Relaxed structures from a DFT study of interstitial H in amorphous In-Ga-Zn oxide (In:Ga:Zn = 1:4:1)

They can include metastable forms and reference structures, such as a clean host or a free molecule. Learned potentials proposed many of the starting structures, and made any amorphous part.

A periodic cell (Ga48In12O102Zn12), relaxed in r2SCAN:
174
Lattice="12.8856 0 0 0 12.8856 0 0 0 12.8856" pbc="T T T"
In 11.894 8.298 0.063
In 1.755 3.371 0.152
O 9.751 4.418 0.158
Ga 1.974 7.862 0.229
O 12.216 3.107 0.317
O 7.404 3.374 0.274
O 4.591 12.166 0.299
O 3.896 4.048 0.372
Ga 6.363 0.175 0.464
Ga 9.073 2.583 0.619
O 5.762 8.452 0.659
O 8.416 0.78 0.817
O 3.626 6.701 0.928
Ga 1.77 10.796 0.892
O 5.416 1.675 1.024
O 2.868 9.295 1.009
Ga 11.44 11.706 1.019
O 12.79 10.413 1.24
O 12.357 0.409 1.277
O 8.214 8.987 1.31
Ga 10.368 6.028 1.377
O 0.65 7.55 1.452
Ga 7.375 7.284 1.627
Zn 6.464 10.047 1.579
In 3.778 0.621 1.841
O 6.882 11.847 1.786
O 1.596 4.643 1.867
O 10.932 8.012 1.936
Ga 4.309 8.212 1.904
O 9.904 11.294 1.9
O 2.129 1.987 1.962
O 2.107 12.201 2
Ga 11.693 3.256 2.139
Zn 3.628 5.099 2.053
O 10.074 2.421 2.187
Ga 8.559 12.487 2.235
O 11.6 5.068 2.394
O 8.788 6.135 2.363
Ga 0.819 0.669 2.525
O 5.927 6.756 2.642
Zn 0.418 5.997 2.693
Zn 9.728 9.457 2.706
O 5.107 9.582 2.885
In 12.71 9.044 2.955
O 0.036 2.442 3.327
Ga 1.727 3.406 3.28
O 3.62 3.918 3.644
O 6.36 3.693 3.657
O 3.519 7.39 3.683
O 4.268 1.103 3.825
O 8.435 0.266 3.934
Zn 9.703 1.805 3.995
O 8.696 8.426 3.973
O 1.53 9.825 4.031
O 11.271 10.08 4.007
Ga 9.177 6.701 4.083
O 0.398 7.375 4.18
O 0.798 0.135 4.333
Ga 5.347 7.004 4.323
Ga 5.093 2.651 4.369
O 1.358 4.766 4.598
Ga 7.595 4.098 4.846
Ga 2.168 8.206 4.774
In 4.848 10.115 4.793
O 9.294 3.486 4.886
Ga 1.681 11.493 4.907
O 3.506 11.685 4.932
O 11.039 0.867 4.975
O 10.678 6.178 5.004
O 7.803 5.95 5.145
Ga 12.742 1.575 5.339
Ga 3.141 4.827 5.279
Ga 4.735 0.127 5.431
O 6.106 8.364 5.411
Ga 7.841 12.18 5.38
O 6.103 11.639 5.462
O 6.043 1.47 5.64
O 4.68 5.892 5.697
Ga 12.201 7.209 5.698
Zn 7.995 8.957 5.662
Ga 10.765 10.355 5.713
O 8.881 10.676 5.67
O 11.909 3.359 5.831
Ga 10.482 4.498 5.921
O 1.493 2.486 5.978
O 3.586 8.908 5.964
O 4.176 3.381 6.173
Ga 0.592 4.216 6.391
O 1.277 7.912 6.527
O 11.307 8.666 6.475
O 7.059 3.853 6.648
O 1.244 11.154 6.676
In 10.466 0.469 6.896
O 12.487 5.829 6.871
O 8.34 0.279 6.956
Ga 5.423 4.614 7.041
O 2.304 4.996 6.995
Ga 8.132 6.066 7.013
O 3.793 0.676 7.069
Ga 2.914 2.293 7.097
O 11.168 11.432 7.133
Zn 7.041 1.984 7.178
In 5.14 7.851 7.216
O 8.632 7.853 7.18
O 12.54 0.963 7.29
O 9.569 5.025 7.495
In 2.308 9.621 7.511
O 6.383 6.197 7.732
Ga 1.899 6.616 7.709
Ga 10.314 8.223 7.95
O 4.029 10.865 8.003
Zn 0.05 11.927 8.035
O 10.248 2.074 8.345
O 0.078 3.838 8.319
O 3.463 7.419 8.326
Ga 12.081 2.286 8.53
O 6.303 9.139 8.503
Ga 3.356 12.494 8.496
O 5.199 4.203 8.831
Ga 12.113 5.473 8.75
Ga 8.07 12.731 8.767
O 2.726 2.392 9.008
O 9.542 9.521 9.032
O 6.389 12.132 9.034
O 11.014 6.962 9.057
O 7.393 1.629 9.165
O 0.878 6.334 9.228
Ga 5.416 10.599 9.177
O 1.672 12.647 9.154
Ga 7.899 8.728 9.387
O 2.116 9.432 9.541
Zn 9.575 5.838 9.771
O 8.03 6.964 9.791
O 12.492 10.88 9.773
Ga 4.035 3.341 9.933
In 6.338 5.707 9.907
O 9.371 12.376 9.937
In 9.22 2.812 9.952
Ga 1.555 1.305 10.146
O 12.578 1.533 10.137
O 11.016 4.488 10.226
Zn 3.424 8.171 10.167
O 4.178 12.857 10.199
Ga 5.93 0.802 10.301
In 10.571 10.74 10.445
O 8.158 4.496 10.494
Ga 1.655 5.654 10.698
Ga 1.006 10.217 10.727
O 3.251 4.734 10.794
O 5.02 7.166 10.809
O 4.659 10.146 10.825
O 5.157 2.379 11.043
O 7.549 9.369 11.138
O 6.978 0.106 11.627
O 2.545 7.022 11.573
Ga 3.833 11.645 11.62
Zn 5.775 8.751 11.693
Zn 9.002 0.142 11.819
O 9.879 1.965 11.777
O 0.602 4.711 11.781
O 1.621 1.603 11.94
Ga 11.583 4.61 12.046
O 5.926 5.021 11.955
O 0.689 8.873 11.951
O 10.303 9.266 11.971
O 2.027 11.289 11.953
Ga 4.218 5.881 12.133
In 12.043 1.251 12.153
O 10.957 12.197 12.155
Ga 7.977 4.951 12.35
Ga 8.647 8.607 12.405
O 11.227 6.364 12.614
Ga 5.539 3.185 12.779
O 8.065 6.787 12.773

A periodic cell (Ga48HIn12O102Zn12, charge +1), relaxed in r2SCAN:
175
Lattice="12.8856 0 0 0 12.8856 0 0 0 12.8856" pbc="T T T"
In 1.796 3.334 0.147
O 9.688 4.337 0.12
In 11.834 8.289 0.122
O 12.206 3.073 0.224
Ga 2.001 7.858 0.163
O 7.352 3.356 0.297
O 4.571 12.1 0.325
O 3.925 4.077 0.373
Ga 6.319 0.117 0.47
Ga 8.999 2.522 0.612
O 5.787 8.425 0.64
H 0.543 6.155 0.655
O 8.349 0.738 0.806
O 3.655 6.687 0.937
Ga 1.792 10.777 0.942
O 5.391 1.631 1.016
Ga 11.441 11.697 0.997
O 0.644 7.004 1.129
O 12.373 0.402 1.21
O 2.742 9.186 1.168
Ga 10.234 5.754 1.294
O 8.22 8.982 1.297
O 12.809 10.425 1.281
Ga 7.365 7.297 1.574
Zn 6.412 10.033 1.595
O 1.522 4.566 1.849
O 6.852 11.816 1.828
In 3.773 0.613 1.881
Ga 4.393 8.109 1.905
O 9.889 11.304 1.859
O 2.129 1.966 1.985
Zn 3.511 5.082 2.036
O 2.109 12.192 2.031
O 10.076 2.356 2.135
Ga 11.708 3.183 2.072
O 11.084 8.254 2.05
Ga 8.534 12.472 2.24
O 11.542 4.994 2.358
O 8.798 6.182 2.361
Ga 0.808 0.656 2.521
O 5.936 6.858 2.699
Zn 9.68 9.524 2.722
O 4.991 9.54 2.864
Zn 0.311 5.902 2.978
In 12.571 9.321 3.152
O 12.884 2.389 3.294
Ga 1.691 3.37 3.311
O 3.517 4.005 3.701
O 6.241 3.859 3.767
O 8.473 0.252 3.934
O 4.243 1.187 3.857
O 3.018 6.965 3.866
Zn 9.775 1.757 3.974
O 8.722 8.452 4.016
Ga 9.265 6.747 4.056
O 1.497 9.883 4.077
O 11.141 10.358 4.129
O 0.222 7.514 4.159
O 0.807 0.144 4.344
Ga 4.973 2.767 4.468
O 1.145 4.811 4.478
Ga 6.088 6.7 4.492
O 9.317 3.472 4.827
Ga 2.055 8.235 4.801
In 4.879 10.073 4.792
Ga 7.603 3.975 4.874
Ga 3.046 5.397 4.939
Ga 1.742 11.551 4.946
O 3.561 11.684 4.856
O 11.061 0.862 5.04
O 10.681 6.159 5.015
O 7.774 5.95 5.073
Ga 4.775 0.143 5.387
Ga 12.769 1.568 5.373
O 6.201 8.368 5.414
O 6.12 11.636 5.416
Ga 7.84 12.232 5.406
O 6.12 1.472 5.603
O 4.837 5.915 5.653
Ga 12.16 7.261 5.743
Zn 8.042 9.004 5.739
O 11.928 3.351 5.849
O 8.844 10.727 5.84
O 1.522 2.532 5.887
Ga 10.5 4.464 5.905
O 3.566 8.893 5.915
Ga 10.719 10.449 5.865
O 4.258 3.336 6.21
Ga 0.633 4.252 6.306
O 1.197 7.988 6.548
O 11.259 8.709 6.504
O 7.101 3.896 6.684
O 2.351 5.173 6.713
O 1.307 11.213 6.716
O 12.507 5.851 6.861
O 8.373 0.341 6.962
In 10.505 0.527 6.974
O 3.774 0.65 7.002
Ga 2.949 2.308 7.019
Ga 5.381 4.604 7.017
Ga 8.126 5.991 7.047
In 5.114 7.819 7.138
Zn 7.003 1.996 7.195
O 8.651 7.772 7.156
O 12.608 0.996 7.337
O 11.169 11.486 7.295
O 9.59 4.979 7.463
In 2.322 9.625 7.523
O 6.387 6.202 7.728
Ga 1.877 6.648 7.664
Ga 10.288 8.18 7.968
O 4.03 10.854 7.985
Zn 0.093 11.95 8.09
O 0.171 3.866 8.29
O 3.442 7.456 8.283
O 10.349 2.088 8.428
Ga 3.349 12.493 8.447
O 6.283 9.109 8.485
Ga 12.186 2.318 8.591
Ga 12.142 5.467 8.726
Ga 8.067 12.702 8.734
O 5.194 4.218 8.824
O 2.763 2.399 8.931
O 9.51 9.496 9.013
O 6.385 12.119 8.997
O 11.03 6.94 9.063
O 7.393 1.61 9.164
O 0.914 6.318 9.207
Ga 5.414 10.585 9.156
O 1.694 12.652 9.187
Ga 7.867 8.71 9.381
O 2.101 9.415 9.56
Zn 9.611 5.846 9.849
O 8.052 6.953 9.796
O 12.506 10.889 9.835
In 9.161 2.779 9.923
Ga 4.044 3.317 9.918
In 6.338 5.71 9.868
O 9.351 12.352 9.925
Zn 3.467 8.184 10.128
Ga 1.675 1.319 10.17
O 12.703 1.634 10.249
O 11.08 4.495 10.219
O 4.182 12.837 10.17
Ga 5.922 0.774 10.289
In 10.56 10.711 10.4
O 8.178 4.489 10.472
Ga 1.691 5.658 10.682
O 3.261 4.715 10.787
O 5.045 7.161 10.792
O 4.655 10.14 10.811
Ga 1.005 10.179 10.77
O 5.198 2.373 11.017
O 7.543 9.366 11.13
O 2.61 7.03 11.538
O 6.922 0.024 11.625
Ga 3.831 11.653 11.61
Zn 5.772 8.755 11.668
Zn 8.916 0.064 11.801
O 9.781 1.914 11.755
O 2.111 1.703 11.861
O 0.642 4.871 11.909
O 5.94 5.004 11.911
O 10.299 9.227 11.936
Ga 11.639 4.615 12.004
O 0.654 8.833 12.008
O 2.05 11.221 11.996
In 11.843 1.224 12.11
Ga 4.243 5.856 12.114
O 10.892 12.16 12.144
Ga 7.896 4.913 12.313
Ga 8.642 8.594 12.384
O 11.14 6.339 12.652
Ga 5.504 3.136 12.774
O 8.073 6.752 12.764

A periodic cell (Ga48HIn12O102Zn12, charge +1), relaxed in HSE06:
175
Lattice="12.8856 0 0 0 12.8856 0 0 0 12.8856" pbc="T T T"
In 1.818 3.339 0.145
O 9.669 4.329 0.119
In 11.831 8.265 0.12
O 12.19 3.077 0.208
Ga 1.997 7.866 0.166
O 7.344 3.355 0.286
O 4.562 12.11 0.324
O 3.941 4.084 0.363
Ga 6.31 0.111 0.473
Ga 8.988 2.523 0.616
O 5.804 8.437 0.634
H 0.582 6.136 0.671
O 8.346 0.743 0.812
O 3.675 6.692 0.933
Ga 1.798 10.788 0.941
O 5.383 1.626 1.005
Ga 11.452 11.71 1.006
O 0.659 6.993 1.127
O 12.379 0.417 1.204
O 2.75 9.194 1.158
Ga 10.231 5.711 1.294
O 8.233 8.97 1.296
O 12.827 10.456 1.303
Ga 7.384 7.289 1.577
Zn 6.439 10.023 1.619
O 1.534 4.565 1.834
O 6.866 11.813 1.815
In 3.772 0.625 1.88
Ga 4.408 8.128 1.871
O 9.902 11.324 1.872
O 2.134 1.97 1.979
Zn 3.521 5.08 2.03
O 11.122 8.29 2.043
O 2.118 12.208 2.019
O 10.075 2.362 2.132
Ga 11.712 3.171 2.06
Ga 8.536 12.48 2.241
O 11.546 4.978 2.358
O 8.82 6.189 2.363
Ga 0.813 0.662 2.52
O 5.957 6.865 2.699
Zn 9.703 9.526 2.721
O 5.004 9.526 2.872
Zn 0.304 5.906 2.988
In 12.585 9.339 3.157
O 0.007 2.39 3.28
Ga 1.691 3.378 3.295
O 3.511 4.005 3.701
O 6.243 3.832 3.769
O 8.471 0.249 3.937
O 4.251 1.181 3.851
O 2.999 6.963 3.896
Zn 9.764 1.768 3.976
O 8.732 8.449 4.012
Ga 9.262 6.747 4.061
O 1.496 9.886 4.092
O 11.153 10.353 4.138
O 0.21 7.528 4.17
O 0.803 0.148 4.345
Ga 4.97 2.757 4.474
O 1.142 4.8 4.469
Ga 6.08 6.713 4.491
O 9.3 3.482 4.832
Ga 2.048 8.239 4.817
In 4.863 10.077 4.786
Ga 7.59 3.986 4.882
Ga 3.039 5.391 4.937
O 3.553 11.683 4.863
O 10.673 6.162 5.024
Ga 1.736 11.557 4.957
O 11.054 0.889 5.056
O 7.765 5.956 5.072
Ga 4.766 0.139 5.387
Ga 12.764 1.575 5.384
O 6.189 8.372 5.416
O 6.113 11.631 5.399
Ga 7.832 12.232 5.407
O 6.107 1.457 5.61
O 4.839 5.909 5.643
Ga 12.151 7.265 5.746
Zn 8.037 9.007 5.725
O 11.918 3.368 5.843
O 8.841 10.731 5.828
O 1.506 2.532 5.909
Ga 10.485 4.468 5.904
O 3.571 8.907 5.924
Ga 10.713 10.451 5.865
O 4.252 3.332 6.21
Ga 0.625 4.256 6.302
O 11.253 8.712 6.507
O 1.206 8.003 6.559
O 7.084 3.885 6.681
O 2.342 5.179 6.702
O 1.307 11.212 6.724
O 12.525 5.866 6.864
O 8.373 0.324 6.974
In 10.5 0.536 6.978
O 3.761 0.649 7.004
Ga 2.944 2.308 7.022
Ga 5.375 4.605 7.01
Ga 8.113 6.019 7.042
In 5.112 7.824 7.136
Zn 7.005 1.986 7.191
O 8.649 7.789 7.155
O 11.161 11.501 7.281
O 12.584 1.008 7.351
O 9.563 4.992 7.451
In 2.323 9.632 7.526
O 6.376 6.205 7.715
Ga 1.877 6.651 7.658
Ga 10.288 8.184 7.968
O 4.017 10.86 8.007
Zn 0.087 11.956 8.092
O 0.152 3.864 8.278
O 3.445 7.457 8.271
O 10.331 2.079 8.452
O 6.277 9.104 8.492
Ga 3.345 12.502 8.456
Ga 12.166 2.326 8.608
Ga 12.163 5.475 8.731
Ga 8.065 12.685 8.742
O 5.19 4.232 8.819
O 2.77 2.409 8.93
O 11.029 6.932 9.041
O 9.513 9.481 9.03
O 6.387 12.107 9.01
O 7.387 1.59 9.169
O 0.935 6.305 9.209
Ga 5.41 10.581 9.158
O 1.692 12.676 9.188
Ga 7.868 8.69 9.375
O 2.084 9.407 9.554
Zn 9.608 5.802 9.781
O 8.046 6.926 9.759
In 9.123 2.738 9.936
Ga 4.049 3.325 9.918
In 6.332 5.71 9.858
O 12.497 10.884 9.851
O 9.336 12.32 9.939
Zn 3.458 8.175 10.119
Ga 1.669 1.341 10.166
O 11.113 4.511 10.217
O 4.187 12.828 10.174
Ga 5.919 0.762 10.297
O 12.697 1.643 10.263
In 10.559 10.698 10.413
O 8.188 4.47 10.462
Ga 1.706 5.661 10.691
O 3.276 4.728 10.785
O 5.043 7.154 10.789
O 4.655 10.137 10.811
Ga 1 10.171 10.773
O 5.204 2.374 11.006
O 7.553 9.33 11.126
O 2.608 7.038 11.546
O 6.918 0.024 11.634
Ga 3.833 11.645 11.611
Zn 5.775 8.747 11.659
Zn 8.913 0.051 11.815
O 2.138 1.745 11.838
O 9.768 1.906 11.755
O 0.665 4.862 11.91
O 5.95 5.005 11.888
O 10.303 9.212 11.939
Ga 11.665 4.621 11.992
O 0.643 8.841 12.027
O 2.055 11.21 11.992
In 11.823 1.229 12.11
Ga 4.256 5.857 12.11
O 10.897 12.164 12.153
Ga 7.896 4.907 12.297
Ga 8.647 8.579 12.386
O 11.151 6.318 12.675
Ga 5.505 3.128 12.764
O 8.076 6.742 12.767

A periodic cell (Ga48HIn12O102Zn12, charge +1), relaxed in r2SCAN:
175
Lattice="12.8856 0 0 0 12.8856 0 0 0 12.8856" pbc="T T T"
In 1.682 3.344 0.122
O 9.763 4.396 0.121
In 11.894 8.291 0.073
O 12.213 3.062 0.249
O 7.391 3.42 0.289
O 3.97 4.234 0.262
O 4.54 12.183 0.279
Ga 6.3 0.179 0.442
Ga 1.965 7.823 0.401
Ga 9.028 2.579 0.607
O 5.772 8.417 0.592
O 8.357 0.791 0.789
O 2.861 9.372 0.947
Ga 1.73 10.838 0.859
O 5.37 1.709 0.972
Ga 11.395 11.682 0.995
O 12.342 0.38 1.196
O 12.749 10.392 1.194
Ga 10.355 6.031 1.34
O 8.192 8.979 1.298
O 3.332 6.896 1.56
Ga 7.376 7.262 1.596
O 0.571 7.558 1.559
Zn 6.517 10.041 1.59
In 3.737 0.642 1.812
O 1.555 4.616 1.805
Ga 4.362 8.385 1.782
O 6.836 11.862 1.771
O 2.097 1.996 1.928
O 10.854 8 1.919
O 9.853 11.29 1.873
Zn 3.616 5.028 1.977
O 2.059 12.219 1.986
O 10.072 2.385 2.141
Ga 11.676 3.251 2.082
Ga 8.518 12.502 2.205
O 8.769 6.097 2.34
O 11.564 5.054 2.366
Ga 0.77 0.676 2.503
O 5.953 6.857 2.702
Zn 9.684 9.464 2.716
Zn 0.37 5.956 2.819
O 5.083 9.629 2.869
In 12.642 9.061 2.966
H 2.863 6.933 3.153
O 12.872 2.408 3.268
Ga 1.672 3.401 3.256
O 3.537 3.988 3.632
O 6.246 3.821 3.709
O 4.232 1.162 3.794
O 8.444 0.271 3.905
Zn 9.769 1.751 3.96
Ga 9.207 6.686 4.026
O 8.664 8.392 3.984
O 11.209 10.118 3.993
O 2.965 6.965 4.142
O 1.469 9.838 4.053
O 0.798 0.142 4.321
O 0.212 7.442 4.28
Ga 4.977 2.734 4.407
O 1.19 4.787 4.476
Ga 6.076 6.716 4.484
O 9.289 3.435 4.847
Ga 7.581 3.957 4.845
In 4.857 10.059 4.818
O 3.537 11.664 4.831
Ga 1.712 11.52 4.901
O 11.061 0.841 5.007
Ga 3.072 5.205 5.049
O 10.592 6.108 5.039
Ga 1.912 8.284 4.982
O 7.74 5.926 5.081
Ga 4.752 0.126 5.339
Ga 12.761 1.558 5.358
O 6.178 8.367 5.437
O 6.114 11.634 5.404
Ga 7.845 12.203 5.36
O 6.057 1.485 5.581
O 4.83 5.899 5.646
Ga 12.03 7.184 5.744
Zn 8.045 8.993 5.707
Ga 10.767 10.395 5.721
O 8.89 10.706 5.681
O 11.905 3.335 5.84
O 1.489 2.523 5.886
Ga 10.455 4.413 5.94
O 3.541 8.896 5.963
O 4.169 3.403 6.118
Ga 0.597 4.248 6.311
O 11.226 8.686 6.474
O 7.075 3.85 6.644
O 1.174 8.028 6.707
O 1.308 11.195 6.685
O 2.3 5.162 6.782
O 8.366 0.302 6.928
In 10.504 0.482 6.941
O 12.465 5.826 6.882
O 3.77 0.658 6.958
Ga 2.929 2.301 6.982
Ga 5.39 4.582 6.986
Ga 8.13 6.022 7.025
Zn 6.996 1.965 7.162
In 5.101 7.814 7.168
O 8.644 7.797 7.156
O 11.2 11.439 7.157
O 12.596 0.967 7.327
O 9.537 4.955 7.488
In 2.331 9.66 7.585
O 6.391 6.187 7.705
Ga 1.885 6.653 7.735
Ga 10.289 8.22 7.972
O 4.035 10.886 7.984
Zn 0.086 11.923 8.05
O 0.162 3.847 8.293
O 3.468 7.412 8.345
O 10.354 2.059 8.391
Ga 3.352 12.532 8.427
O 6.272 9.119 8.497
Ga 12.19 2.29 8.588
Ga 8.072 12.71 8.718
O 5.228 4.156 8.776
Ga 12.153 5.457 8.762
O 2.76 2.361 8.884
O 11.03 6.954 9.041
O 9.5 9.526 9.011
O 6.392 12.128 8.992
O 7.403 1.616 9.13
Ga 5.409 10.603 9.161
O 1.688 12.646 9.159
O 0.9 6.351 9.268
Ga 7.865 8.723 9.38
O 2.144 9.39 9.608
In 6.384 5.672 9.812
Zn 9.613 5.851 9.788
O 8.052 6.964 9.779
O 12.5 10.834 9.798
In 9.192 2.8 9.879
Ga 4.028 3.287 9.858
O 9.368 12.373 9.899
O 4.182 12.863 10.144
Ga 1.671 1.303 10.165
O 11.06 4.485 10.194
Zn 3.443 8.143 10.206
Ga 5.926 0.793 10.26
O 12.698 1.6 10.258
In 10.555 10.724 10.414
O 8.209 4.497 10.452
O 3.266 4.765 10.602
Ga 1.677 5.691 10.746
O 5.046 7.153 10.752
Ga 0.995 10.15 10.771
O 4.66 10.173 10.819
O 5.209 2.401 10.981
O 7.557 9.373 11.133
O 6.924 0.065 11.607
Zn 5.779 8.763 11.629
Ga 3.796 11.676 11.583
O 9.782 1.948 11.734
Zn 8.906 0.101 11.782
O 2.22 1.798 11.794
O 0.598 4.745 11.786
O 6.003 5.007 11.834
O 2.68 6.905 11.812
Ga 4.272 5.753 11.91
O 1.979 11.322 11.924
Ga 11.587 4.618 12.014
O 0.736 8.752 11.967
O 10.314 9.256 11.955
In 11.806 1.227 12.117
O 10.851 12.167 12.14
Ga 8.004 4.952 12.302
Ga 8.661 8.602 12.39
O 11.21 6.368 12.581
Ga 5.56 3.186 12.713
O 8.089 6.782 12.758

A periodic cell (Ga48HIn12O102Zn12, charge +1), relaxed in HSE06:
175
Lattice="12.8856 0 0 0 12.8856 0 0 0 12.8856" pbc="T T T"
In 1.657 3.343 0.122
O 9.767 4.395 0.11
In 11.893 8.285 0.075
O 12.21 3.057 0.236
O 7.396 3.427 0.277
O 4.015 4.265 0.264
O 4.527 12.196 0.28
Ga 6.289 0.174 0.445
Ga 1.961 7.827 0.412
Ga 9.024 2.583 0.609
O 5.758 8.435 0.594
O 8.357 0.796 0.797
O 2.845 9.385 0.946
Ga 1.721 10.853 0.855
O 5.366 1.708 0.958
Ga 11.397 11.69 1.001
O 12.345 0.385 1.192
O 12.752 10.405 1.205
Ga 10.366 6.019 1.34
O 8.191 8.962 1.298
O 3.317 6.928 1.611
Ga 7.395 7.246 1.606
O 0.568 7.568 1.564
Zn 6.525 10.028 1.61
In 3.733 0.658 1.807
O 1.567 4.614 1.79
Ga 4.344 8.421 1.762
O 6.847 11.853 1.752
O 2.096 1.999 1.921
O 10.869 8.009 1.914
O 9.857 11.3 1.881
Zn 3.618 5.044 1.971
O 2.059 12.237 1.971
O 10.072 2.396 2.138
Ga 11.68 3.247 2.07
Ga 8.515 12.503 2.204
O 8.793 6.097 2.342
O 11.577 5.047 2.356
Ga 0.77 0.683 2.504
O 5.986 6.838 2.705
Zn 9.698 9.458 2.713
Zn 0.375 5.96 2.822
O 5.087 9.612 2.885
In 12.647 9.065 2.968
Ga 1.675 3.408 3.243
H 2.892 6.955 3.169
O 12.88 2.414 3.253
O 3.532 3.991 3.632
O 6.251 3.795 3.714
O 4.239 1.158 3.783
O 8.444 0.261 3.907
Zn 9.758 1.757 3.958
Ga 9.209 6.681 4.03
O 8.674 8.384 3.983
O 11.218 10.111 3.996
O 1.46 9.844 4.067
O 2.946 6.965 4.162
O 0.792 0.146 4.323
O 0.206 7.454 4.287
Ga 4.973 2.727 4.411
O 1.19 4.779 4.469
Ga 6.076 6.721 4.484
In 4.847 10.065 4.819
O 3.53 11.665 4.835
O 9.275 3.437 4.855
Ga 7.571 3.961 4.855
Ga 1.706 11.525 4.912
O 11.055 0.868 5.022
Ga 3.066 5.207 5.042
O 10.591 6.106 5.045
Ga 1.908 8.292 4.99
O 7.739 5.926 5.082
Ga 4.744 0.124 5.337
Ga 12.758 1.565 5.37
O 6.17 8.366 5.438
O 6.109 11.631 5.391
Ga 7.841 12.199 5.361
O 6.044 1.473 5.586
O 4.833 5.89 5.634
Ga 12.026 7.182 5.745
Zn 8.041 8.992 5.696
Ga 10.762 10.391 5.717
O 8.889 10.705 5.671
O 11.9 3.35 5.838
O 1.476 2.523 5.905
Ga 10.444 4.413 5.937
O 3.549 8.91 5.969
O 4.167 3.394 6.119
Ga 0.595 4.252 6.309
O 11.224 8.684 6.473
O 7.059 3.838 6.644
O 1.192 8.039 6.715
O 1.313 11.193 6.695
O 2.298 5.167 6.769
O 8.369 0.283 6.939
In 10.501 0.486 6.941
O 12.489 5.84 6.885
O 3.757 0.655 6.959
Ga 2.926 2.301 6.984
Ga 5.383 4.582 6.978
Ga 8.122 6.046 7.018
O 11.197 11.451 7.136
Zn 6.999 1.954 7.156
In 5.104 7.819 7.166
O 8.647 7.811 7.154
O 12.575 0.976 7.339
O 9.518 4.967 7.474
In 2.338 9.664 7.586
O 6.385 6.191 7.691
Ga 1.891 6.653 7.731
Ga 10.293 8.222 7.973
O 4.024 10.892 8.007
Zn 0.083 11.927 8.05
O 0.149 3.844 8.283
O 3.476 7.412 8.331
O 10.338 2.047 8.411
Ga 3.349 12.54 8.437
O 6.272 9.116 8.504
Ga 12.172 2.297 8.599
Ga 8.07 12.697 8.728
O 5.218 4.176 8.771
Ga 12.177 5.464 8.767
O 2.77 2.368 8.884
O 11.036 6.946 9.019
O 9.507 9.509 9.03
O 6.394 12.118 9.006
O 7.401 1.599 9.136
Ga 5.407 10.6 9.165
O 1.688 12.67 9.162
O 0.925 6.338 9.273
Ga 7.868 8.705 9.378
O 2.134 9.38 9.601
Zn 9.614 5.808 9.71
O 8.053 6.94 9.744
In 6.388 5.669 9.796
O 12.493 10.831 9.814
In 9.163 2.761 9.892
Ga 4.034 3.295 9.858
O 9.353 12.342 9.914
O 4.186 12.857 10.15
Ga 1.664 1.327 10.16
O 11.086 4.494 10.186
Zn 3.439 8.131 10.195
Ga 5.923 0.785 10.271
O 12.692 1.609 10.268
O 8.225 4.479 10.435
In 10.556 10.713 10.426
O 3.267 4.765 10.608
O 5.046 7.144 10.746
Ga 1.685 5.692 10.765
Ga 0.994 10.139 10.771
O 4.661 10.171 10.821
O 5.214 2.403 10.973
O 7.564 9.335 11.132
O 6.92 0.067 11.617
Zn 5.779 8.754 11.627
Ga 3.798 11.669 11.585
O 9.777 1.94 11.736
Zn 8.904 0.091 11.796
O 2.222 1.84 11.778
O 0.599 4.753 11.796
O 6.024 5.003 11.794
O 2.689 6.902 11.832
Ga 4.291 5.745 11.893
O 1.982 11.312 11.919
Ga 11.586 4.626 12.002
O 0.728 8.753 11.977
O 10.314 9.251 11.965
In 11.794 1.225 12.116
O 10.855 12.169 12.146
Ga 8.013 4.949 12.279
Ga 8.665 8.588 12.396
O 11.217 6.366 12.593
Ga 5.569 3.188 12.707
O 8.089 6.772 12.763
